Relaxed structures from a DFT study of interstitial F at the metastable form of the coincidence interface of RuAl(110) with O-terminated α-quartz SiO2(0001)

They can include metastable forms and reference structures, such as a clean host or a free molecule. Learned potentials proposed many of the starting structures, and made any amorphous part.

A slab (Al66FO72Ru66Si30, net moment 5.9 μB), relaxed in r2SCAN with the first 38 atoms held:
235
Lattice="0 8.4365 0 -14.9137 0 0 0 0 36.83" pbc="T T F"
Si -7.109 1.477 15.143
Si -12.149 1.539 15.18
Si -4.589 5.694 15.153
Si -9.642 5.775 15.157
Si -14.53 5.957 15.245
Si -2.191 1.655 15.305
O -5.841 2.028 15.995
O -3.254 6.054 16.011
O -13.243 0.809 16.136
O -10.845 1.827 16.102
O -10.687 4.999 16.139
O -5.65 5.104 16.231
O -13.221 6.101 16.18
O -8.434 6.204 16.172
O -8.008 0.705 16.287
O -0.905 1.721 16.315
O -3.345 1.263 16.419
O -0.666 5.483 16.441
Al -2.251 5.518 17.443
Al -5.066 1.272 17.483
Al -14.29 1.354 17.501
Ru -9.938 3.483 17.603
Ru -6.444 3.463 17.618
Al -10.987 1.09 17.748
Al -8.128 5.328 17.744
Al -11.145 5.762 17.732
Ru -9.379 7.643 17.661
Ru -12.75 7.711 17.687
Ru -3.587 7.673 17.713
Al -8.199 1.656 17.82
Ru -0.695 3.489 17.815
Al -14.022 5.457 17.786
Ru -6.732 7.784 17.778
Al -2.129 1.328 17.915
Ru -3.637 3.45 17.902
Al -5.231 5.747 17.865
Ru -0.716 7.587 17.907
Ru -12.616 3.34 17.99
F -14.466 3.506 5.858
O -0.805 8.194 6.347
O -14.312 8.194 6.391
O -11.021 7.431 6.499
O -8.866 2.72 6.625
O -3.909 2.785 6.555
O -13.199 3.37 6.555
O -6.375 7.138 6.564
O -11.999 6.415 7.292
O -4.873 2.061 7.625
O -7.294 6.307 7.6
O -9.741 1.943 7.734
Si -0.269 0.115 7.919
O -14.582 1.665 8.11
Si -13.809 3.095 8.079
Si -3.87 3.247 8.108
Si -6.361 7.527 8.134
Si -11.199 7.572 8.097
Si -8.844 3.234 8.159
O -4.405 4.685 8.541
O -14.58 4.439 8.602
O -9.532 4.589 8.629
O -7.013 0.428 8.693
O -1.695 0.367 8.728
O -14.674 7.2 8.741
O -12.032 0.323 8.763
O -12.5 2.918 9.032
O -2.638 2.873 9.063
O -7.576 2.96 9.125
O -10.044 7.133 9.137
O -5.12 7.151 9.089
Si -14.473 5.795 9.512
Si -4.559 5.775 9.724
Si -2.033 1.535 9.762
Si -12.064 1.565 9.79
Si -7.046 1.589 9.806
Si -9.551 5.73 9.768
O -13.007 5.87 10.228
O -10.591 1.783 10.409
O -8.081 5.94 10.405
O -3.16 6.082 10.441
O -5.592 1.851 10.464
O -0.741 2.024 10.606
O -0.62 5.604 10.74
O -3.123 0.964 10.809
O -5.591 5.205 10.832
O -8.075 1.141 10.97
O -13.127 1.231 10.973
O -10.558 5.277 10.954
Si -4.512 1.28 11.533
Si -7.025 5.441 11.522
Si -12.061 5.539 11.488
Si -2.029 5.655 11.502
Si -9.56 1.332 11.563
Si -14.57 1.475 11.652
O -7.481 4.045 12.199
O -2.423 4.221 12.168
O -5.025 8.33 12.174
O -9.996 8.367 12.226
O -0.178 0.088 12.288
O -12.552 4.227 12.298
O -12.057 6.771 12.549
O -4.275 2.386 12.696
O -9.576 2.511 12.669
O -6.928 6.583 12.664
O -1.989 6.714 12.74
O -14.49 2.553 12.851
Si -8.527 3.538 13.325
Si -3.378 3.581 13.3
Si -5.977 7.707 13.313
Si -11.065 7.802 13.295
Si -1.111 7.877 13.422
Si -13.505 3.659 13.466
O -6.856 0.472 13.923
O -11.909 0.601 13.893
O -4.367 4.69 13.916
O -9.265 4.832 13.918
O -14.403 4.845 14.099
O -2.068 0.518 14.167
O -7.802 2.797 14.548
O -10.291 7.108 14.526
O -5.116 7.085 14.52
O -2.485 3.044 14.559
O -0.15 7.313 14.596
O -12.672 2.982 14.668
Ru -6.613 1.347 19.708
Ru -12.629 1.454 19.654
Ru -3.617 5.541 19.721
Ru -9.619 5.59 19.74
Ru -0.627 1.334 19.805
Ru -9.633 1.359 19.78
Ru -3.714 1.391 19.791
Al -8.133 3.476 19.764
Ru -12.594 5.539 19.766
Ru -6.674 5.599 19.783
Ru -0.726 5.641 19.75
Al -11.116 7.683 19.752
Al -5.127 7.685 19.807
Al -2.125 3.45 19.901
Al -14.215 3.522 19.939
Al -10.999 3.501 19.915
Al -5.22 3.499 19.858
Al -14.035 7.692 19.858
Al -8.155 7.697 19.859
Al -2.237 7.737 19.888
Al -8.11 1.346 21.875
Al -14.083 1.366 21.925
Al -11.138 1.378 21.882
Al -5.173 1.373 21.916
Al -2.176 1.356 21.904
Ru -12.609 3.482 21.932
Ru -9.585 3.464 21.938
Ru -6.668 3.482 21.917
Ru -3.666 3.469 21.937
Al -14.117 5.59 21.902
Al -11.096 5.575 21.896
Al -8.156 5.605 21.902
Al -5.131 5.575 21.876
Al -2.183 5.591 21.925
Ru -12.59 7.69 21.895
Ru -9.648 7.702 21.904
Ru -6.63 7.686 21.916
Ru -3.678 7.693 21.931
Ru -0.671 7.693 21.931
Ru -0.697 3.474 21.986
Ru -12.605 1.365 24.012
Ru -9.63 1.375 24.001
Ru -6.645 1.37 24.019
Ru -3.656 1.362 24.03
Ru -0.691 1.369 24.032
Al -11.119 3.477 24.032
Al -5.147 3.467 24.035
Ru -12.612 5.582 24
Ru -9.624 5.574 24.024
Ru -6.633 5.572 24.006
Ru -3.671 5.586 24.032
Ru -0.687 5.58 24.033
Al -14.097 7.694 24.034
Al -11.13 7.69 24.017
Al -8.146 7.691 24.002
Al -5.148 7.695 24.029
Al -2.166 7.688 24.04
Al -14.089 3.473 24.065
Al -8.125 3.475 24.062
Al -2.195 3.476 24.083
Al -14.108 1.366 26.112
Al -11.127 1.376 26.091
Al -8.13 1.352 26.074
Al -5.148 1.366 26.125
Al -14.098 5.585 26.103
Al -11.137 5.577 26.087
Al -8.093 5.592 26.1
Al -5.17 5.575 26.131
Ru -12.617 7.698 26.147
Ru -9.662 7.687 26.118
Ru -6.629 7.69 26.104
Ru -3.657 7.696 26.138
Al -2.182 1.371 26.17
Ru -12.584 3.475 26.164
Ru -9.574 3.483 26.206
Ru -6.665 3.465 26.197
Ru -3.693 3.469 26.176
Ru -0.684 3.474 26.169
Al -2.194 5.576 26.167
Ru -0.683 7.692 26.153
Al -8.17 7.725 28.054
Ru -9.658 1.347 28.209
Ru -6.662 1.353 28.233
Al -14.087 3.475 28.199
Al -2.163 3.482 28.196
Ru -9.661 5.625 28.205
Al -14.076 7.697 28.214
Al -5.119 7.656 28.182
Al -2.204 7.684 28.188
Ru -0.653 1.34 28.343
Ru -12.596 1.391 28.282
Al -11.007 3.481 28.273
Al -5.233 3.489 28.302
Ru -12.586 5.566 28.271
Ru -6.666 5.637 28.336
Ru -3.713 5.55 28.307
Ru -0.636 5.607 28.314
Al -11.224 7.704 28.276
Ru -3.713 1.39 28.375
Ru -8.086 3.49 28.417
Al -2.187 5.573 30.135
Al -5.262 0.928 30.236
Al -2.162 1.366 30.176
Al -8.203 1.528 30.226
Ru -6.979 7.557 30.155
Ru -9.541 7.695 30.244
Ru -11.053 1.294 30.28
Al -14.053 1.717 30.291
Ru -12.375 3.492 30.33
Al -14.055 5.257 30.268
Al -8.332 5.259 30.289
Ru -11.046 5.694 30.273

A slab (Al66O72Ru66Si30, net moment 6.9 μB), relaxed in r2SCAN with the first 38 atoms held:
234
Lattice="0 8.4365 0 -14.9137 0 0 0 0 36.83" pbc="T T F"
Si -7.109 1.477 15.143
Si -12.149 1.539 15.18
Si -4.589 5.694 15.153
Si -9.642 5.775 15.157
Si -14.53 5.957 15.245
Si -2.191 1.655 15.305
O -5.841 2.028 15.995
O -3.254 6.054 16.011
O -13.243 0.809 16.136
O -10.845 1.827 16.102
O -10.687 4.999 16.139
O -5.65 5.104 16.231
O -13.221 6.101 16.18
O -8.434 6.204 16.172
O -8.008 0.705 16.287
O -0.905 1.721 16.315
O -3.345 1.263 16.419
O -0.666 5.483 16.441
Al -2.251 5.518 17.443
Al -5.066 1.272 17.483
Al -14.29 1.354 17.501
Ru -9.938 3.483 17.603
Ru -6.444 3.463 17.618
Al -10.987 1.09 17.748
Al -8.128 5.328 17.744
Al -11.145 5.762 17.732
Ru -9.379 7.643 17.661
Ru -12.75 7.711 17.687
Ru -3.587 7.673 17.713
Al -8.199 1.656 17.82
Ru -0.695 3.489 17.815
Al -14.022 5.457 17.786
Ru -6.732 7.784 17.778
Al -2.129 1.328 17.915
Ru -3.637 3.45 17.902
Al -5.231 5.747 17.865
Ru -0.716 7.587 17.907
Ru -12.616 3.34 17.99
O -14.269 8.144 6.375
O -0.727 8.168 6.364
O -13.51 3.353 6.46
O -11.03 7.443 6.502
O -8.871 2.692 6.633
O -3.92 2.782 6.554
O -6.358 7.14 6.569
O -12.013 6.434 7.294
O -4.88 2.06 7.631
O -7.281 6.303 7.598
O -9.733 1.915 7.753
Si -0.247 0.108 7.964
Si -13.799 3.101 8.007
O -14.524 1.613 8.133
Si -3.873 3.246 8.106
Si -6.356 7.525 8.139
Si -11.195 7.579 8.103
Si -8.85 3.22 8.162
O -4.403 4.685 8.544
O -14.565 4.436 8.62
O -9.535 4.578 8.63
O -7.012 0.422 8.702
O -1.696 0.364 8.72
O -12.021 0.322 8.784
O -14.663 7.188 8.752
O -12.519 2.927 9.033
O -2.639 2.868 9.056
O -7.575 2.959 9.125
O -10.036 7.122 9.131
O -5.115 7.151 9.098
Si -14.457 5.778 9.525
Si -4.553 5.774 9.728
Si -2.037 1.532 9.759
Si -12.076 1.586 9.785
Si -7.051 1.588 9.809
Si -9.547 5.722 9.765
O -12.995 5.879 10.244
O -10.601 1.801 10.417
O -8.074 5.931 10.399
O -3.152 6.078 10.443
O -5.599 1.851 10.473
O -0.748 2.015 10.606
O -3.13 0.957 10.8
O -5.582 5.203 10.84
O -0.608 5.608 10.756
O -8.083 1.144 10.972
O -13.126 1.232 10.981
O -10.546 5.276 10.963
Si -4.514 1.278 11.533
Si -7.022 5.437 11.521
Si -12.049 5.534 11.496
Si -2.022 5.655 11.506
Si -9.57 1.338 11.56
Si -14.569 1.476 11.65
O -7.479 4.044 12.204
O -2.418 4.221 12.174
O -5.022 8.328 12.178
O -10 8.37 12.225
O -0.178 0.092 12.294
O -12.542 4.222 12.306
O -12.049 6.759 12.567
O -4.267 2.382 12.696
O -9.577 2.508 12.679
O -6.929 6.581 12.664
O -1.989 6.714 12.746
O -14.497 2.557 12.849
Si -8.527 3.536 13.327
Si -3.376 3.58 13.301
Si -5.978 7.705 13.313
Si -11.061 7.802 13.297
Si -1.11 7.878 13.424
Si -13.506 3.658 13.465
O -6.856 0.471 13.926
O -11.908 0.599 13.898
O -4.367 4.688 13.919
O -9.265 4.831 13.922
O -14.402 4.845 14.101
O -2.069 0.517 14.171
O -10.283 7.114 14.533
O -5.12 7.084 14.524
O -7.801 2.799 14.553
O -2.486 3.046 14.565
O -0.152 7.315 14.603
O -12.679 2.98 14.673
Ru -6.613 1.346 19.708
Ru -12.629 1.454 19.654
Ru -3.617 5.541 19.721
Ru -9.619 5.59 19.741
Ru -0.627 1.334 19.805
Ru -9.633 1.359 19.78
Ru -3.714 1.392 19.791
Al -8.133 3.476 19.764
Ru -12.594 5.538 19.766
Ru -6.674 5.599 19.783
Ru -0.726 5.641 19.75
Al -11.116 7.683 19.752
Al -5.127 7.685 19.807
Al -2.125 3.45 19.901
Al -14.215 3.522 19.938
Al -10.999 3.5 19.915
Al -5.22 3.5 19.858
Al -14.035 7.692 19.858
Al -8.155 7.697 19.859
Al -2.237 7.737 19.887
Al -8.11 1.346 21.876
Al -14.083 1.366 21.925
Al -11.138 1.378 21.882
Al -5.173 1.374 21.916
Al -2.176 1.357 21.904
Ru -12.609 3.482 21.932
Ru -9.585 3.464 21.938
Ru -6.668 3.482 21.917
Ru -3.666 3.469 21.936
Al -14.117 5.59 21.902
Al -11.096 5.575 21.896
Al -8.156 5.605 21.902
Al -5.131 5.575 21.876
Al -2.183 5.591 21.925
Ru -12.59 7.69 21.895
Ru -9.648 7.702 21.904
Ru -6.63 7.686 21.916
Ru -3.678 7.693 21.931
Ru -0.671 7.693 21.93
Ru -0.697 3.474 21.985
Ru -12.605 1.365 24.012
Ru -9.63 1.375 24.001
Ru -6.645 1.37 24.019
Ru -3.656 1.362 24.03
Ru -0.691 1.369 24.032
Al -11.119 3.477 24.032
Al -5.147 3.467 24.035
Ru -12.612 5.582 24
Ru -9.623 5.574 24.024
Ru -6.632 5.572 24.007
Ru -3.671 5.586 24.032
Ru -0.687 5.58 24.033
Al -14.097 7.694 24.034
Al -11.13 7.69 24.017
Al -8.146 7.691 24.002
Al -5.148 7.695 24.029
Al -2.166 7.688 24.039
Al -14.089 3.473 24.065
Al -8.125 3.475 24.062
Al -2.195 3.476 24.083
Al -14.108 1.366 26.112
Al -11.126 1.376 26.091
Al -8.13 1.352 26.074
Al -5.148 1.366 26.126
Al -14.098 5.585 26.104
Al -11.137 5.577 26.087
Al -8.093 5.592 26.1
Al -5.17 5.575 26.131
Ru -12.617 7.698 26.147
Ru -9.662 7.687 26.118
Ru -6.629 7.69 26.104
Ru -3.657 7.696 26.138
Al -2.182 1.371 26.17
Ru -12.584 3.475 26.164
Ru -9.574 3.483 26.206
Ru -6.665 3.465 26.197
Ru -3.693 3.469 26.176
Ru -0.684 3.474 26.169
Al -2.194 5.576 26.167
Ru -0.683 7.692 26.153
Al -8.17 7.725 28.054
Ru -9.658 1.347 28.21
Ru -6.662 1.353 28.234
Al -14.087 3.475 28.199
Al -2.163 3.482 28.196
Ru -9.661 5.625 28.205
Al -14.076 7.697 28.214
Al -5.119 7.656 28.182
Al -2.204 7.684 28.188
Ru -0.653 1.34 28.343
Ru -12.596 1.391 28.283
Al -11.007 3.481 28.273
Al -5.232 3.489 28.302
Ru -12.586 5.566 28.271
Ru -6.666 5.637 28.336
Ru -3.713 5.551 28.307
Ru -0.635 5.607 28.314
Al -11.224 7.704 28.276
Ru -3.713 1.39 28.375
Ru -8.086 3.491 28.416
Al -2.187 5.573 30.135
Al -5.262 0.928 30.236
Al -2.162 1.367 30.176
Al -8.203 1.528 30.226
Ru -6.979 7.557 30.155
Ru -9.541 7.695 30.244
Ru -11.053 1.294 30.28
Al -14.053 1.718 30.291
Ru -12.375 3.492 30.33
Al -14.055 5.257 30.268
Al -8.332 5.259 30.289
Ru -11.046 5.694 30.273
